Relaxed structures from a DFT study of Al on Ti's site in TiO2 (I41/amd)

They can include metastable forms and reference structures, such as a clean host or a free molecule. Learned potentials proposed many of the starting structures, and made any amorphous part.

A periodic cell (AlO108Ti53, charge -1), relaxed in r2SCAN:
162
Lattice="-3.7774 7.5549 9.5809 -7.5549 3.7774 -9.5809 -13.221 -1.8887 4.7904" pbc="T T T"
Ti -9.438 3.79 -7.177
O -11.333 3.758 -6.764
O -7.553 3.784 -6.772
O -13.224 3.775 -5.199
O -9.443 3.778 -5.195
Ti -11.334 3.739 -4.765
Ti -15.117 3.777 -4.793
Ti -7.551 3.776 -4.797
O -18.883 1.889 -4.381
O -15.104 1.889 -4.391
O -7.559 1.89 -4.39
O -3.769 1.893 -4.386
O -11.334 5.641 -4.362
O -7.551 5.667 -4.381
O -11.332 1.889 -4.313
O -18.889 3.779 -2.804
O -15.115 3.782 -2.809
O -11.334 3.756 -2.761
O -7.553 3.782 -2.807
O -11.335 7.552 -2.805
Ti -18.858 1.89 -2.389
Ti -15.026 1.888 -2.396
Al -11.333 1.889 -2.395
Ti -7.635 1.89 -2.395
Ti -3.802 1.897 -2.394
Ti -11.332 5.581 -2.393
Ti -15.107 5.663 -2.395
Ti -7.552 5.66 -2.393
O -16.996 1.89 -1.984
O -13.201 1.89 -2.028
O -9.465 1.89 -2.027
O -5.668 1.892 -1.985
O -17.001 5.67 -1.984
O -13.226 5.671 -1.98
O -9.44 5.67 -1.981
O -11.334 1.888 -0.477
O -18.88 1.89 -0.405
O -15.085 1.89 -0.427
O -7.579 1.887 -0.427
O -3.782 1.888 -0.408
O -18.887 5.665 -0.407
O -15.112 5.666 -0.408
O -11.333 5.66 -0.399
O -7.552 5.664 -0.407
O -11.333 9.439 -0.408
Ti -16.981 1.891 -0.025
Ti -13.183 1.89 -0.025
Ti -9.484 1.89 -0.031
Ti -5.682 1.887 -0.028
Ti -1.894 1.894 0.001
Ti -20.782 5.663 0
Ti -16.999 5.669 0.003
Ti -13.221 5.672 0.004
Ti -9.447 5.668 -0.002
Ti -5.665 5.664 0.001
Ti -9.449 9.448 0.001
Ti -13.223 9.451 0.007
O -13.222 -0.001 0.405
O -9.446 -0.001 0.406
O -5.67 0.003 0.406
O -1.889 0.002 0.41
O -16.987 3.777 0.408
O -13.219 3.78 0.41
O -9.444 3.778 0.406
O -5.67 3.772 0.406
O -16.993 7.556 0.412
O -13.225 7.558 0.413
O -9.441 7.556 0.41
O -16.995 1.891 1.984
O -13.202 1.889 1.975
O -9.473 1.889 1.974
O -5.666 1.886 1.984
O -1.897 1.89 1.986
O -20.777 5.666 1.988
O -16.993 5.668 1.988
O -13.234 5.67 1.989
O -9.443 5.665 1.987
O -5.668 5.661 1.985
O -17.01 9.447 1.985
O -13.214 9.447 1.986
O -9.447 9.444 1.987
Ti -13.234 -0.006 2.387
Ti -9.446 0.004 2.389
Ti -5.658 0.007 2.402
Ti -16.988 3.769 2.396
Ti -13.229 3.769 2.39
Ti -9.444 3.77 2.389
Ti -5.658 3.766 2.395
Ti -20.774 7.553 2.396
Ti -16.992 7.555 2.403
Ti -13.226 7.557 2.402
Ti -9.442 7.552 2.396
O -15.111 0.007 2.806
O -11.336 -0.008 2.805
O -7.559 0.012 2.803
O -18.882 3.779 2.806
O -15.108 3.776 2.807
O -11.336 3.789 2.807
O -7.557 3.771 2.804
O -3.781 3.773 2.808
O -22.665 7.558 2.805
O -18.887 7.553 2.805
O -15.111 7.584 2.818
O -11.333 7.552 2.805
O -7.555 7.555 2.804
O -13.224 -0.001 4.382
O -9.447 0.003 4.379
O -16.993 3.781 4.386
O -13.225 3.781 4.386
O -9.445 3.772 4.38
O -5.666 3.765 4.384
O -20.777 7.552 4.382
O -16.999 7.555 4.385
O -13.221 7.556 4.386
O -9.443 7.556 4.381
Ti -11.34 0.001 4.785
Ti -15.109 3.793 4.82
Ti -11.337 3.781 4.788
Ti -7.559 3.777 4.789
Ti -3.781 3.76 4.817
Ti -18.89 7.558 4.794
Ti -15.111 7.594 4.822
Ti -11.333 7.56 4.792
Ti -7.553 7.56 4.791
O -15.11 1.892 5.2
O -11.336 1.889 5.199
O -7.556 1.89 5.2
O -18.886 5.662 5.199
O -15.108 5.689 5.218
O -11.329 5.665 5.199
O -7.554 5.666 5.198
O -3.779 5.658 5.197
O -15.114 3.779 6.777
O -11.334 3.777 6.777
O -7.559 3.779 6.776
O -18.891 7.55 6.772
O -15.112 7.575 6.819
O -11.332 7.552 6.772
O -7.557 7.557 6.773
Ti -15.118 1.913 7.186
Ti -11.333 1.887 7.187
Ti -3.779 5.636 7.181
Ti -18.882 5.663 7.185
Ti -15.112 5.746 7.187
Ti -11.334 5.667 7.186
Ti -7.554 5.667 7.186
O -13.224 1.89 7.599
O -17.003 5.663 7.598
O -13.219 5.665 7.6
O -9.444 5.667 7.596
O -5.669 5.667 7.596
O -15.115 1.88 9.178
O -18.889 5.662 9.173
O -15.111 5.67 9.181
O -11.332 5.663 9.173
O -7.556 5.669 9.173
Ti -16.998 5.662 9.588
Ti -13.227 5.666 9.581
Ti -9.448 5.67 9.585
O -13.223 3.776 9.991
O -17.005 5.664 11.563
O -13.219 5.666 11.568
